Relaxed surfaces of YB6 (Pm-3m)

Miller indices refer to the conventional cell with roughly a = 4.1 Å. A slab's termination, or an adsorbate's site, needn't be the most stable one. Unless it was free, the lattice is the bulk crystal's, which may come from another functional.

A (111) slab (24 B and 4 Y atoms), relaxed in RPBE:
28
Lattice="5.8338 0 0 2.9169 5.0523 0 0 0 23.3921" pbc="T T F"
B 5.834 0.935 7.784
B 3.726 4.585 7.784
B 7.941 4.585 7.784
Y 2.917 1.684 8.413
B 5.834 2.365 8.546
B 4.965 3.87 8.546
B 6.702 3.87 8.546
B 4.957 2.862 10.011
B 6.71 2.862 10.011
B 5.834 4.38 10.011
Y 0 0 10.609
B 2.917 0.663 10.98
B 2.033 2.195 10.98
B 3.801 2.195 10.98
B 2.033 1.173 12.412
B 3.801 1.173 12.412
B 2.917 2.705 12.412
Y 5.834 3.368 12.783
B 0.877 0.506 13.382
B 4.957 0.506 13.382
B 2.917 4.04 13.382
B 5.834 1.003 14.846
B 3.785 4.551 14.846
B 7.882 4.551 14.846
Y 2.917 1.684 14.979
B 5.834 2.433 15.608
B 5.024 3.836 15.608
B 6.643 3.836 15.608

A (111) slab with N added as an adsorbate (24 B, 1 N and 4 Y atoms), relaxed in RPBE with the first 14 atoms held:
29
Lattice="5.8338 0 0 2.9169 5.0523 0 0 0 23.3921" pbc="T T F"
B 5.834 0.935 6.534
B 3.726 4.585 6.534
B 7.941 4.585 6.534
Y 2.917 1.684 7.163
B 5.834 2.365 7.296
B 4.965 3.87 7.296
B 6.702 3.87 7.296
B 4.957 2.862 8.761
B 6.71 2.862 8.761
B 5.834 4.38 8.761
Y 0 0 9.359
B 2.917 0.663 9.73
B 2.033 2.195 9.73
B 3.801 2.195 9.73
B 2.034 1.175 11.165
B 3.799 1.176 11.163
B 2.918 2.702 11.163
Y 5.852 3.379 11.45
B 0.874 0.505 12.124
B 4.958 0.517 12.134
B 2.927 4.036 12.134
B 5.846 1.003 13.581
B 7.838 4.526 13.582
B 3.792 4.562 13.581
Y 2.93 1.691 13.954
B 6.608 3.815 14.382
B 5.803 2.317 14.616
B 4.908 3.867 14.616
N 4.539 2.621 15.305
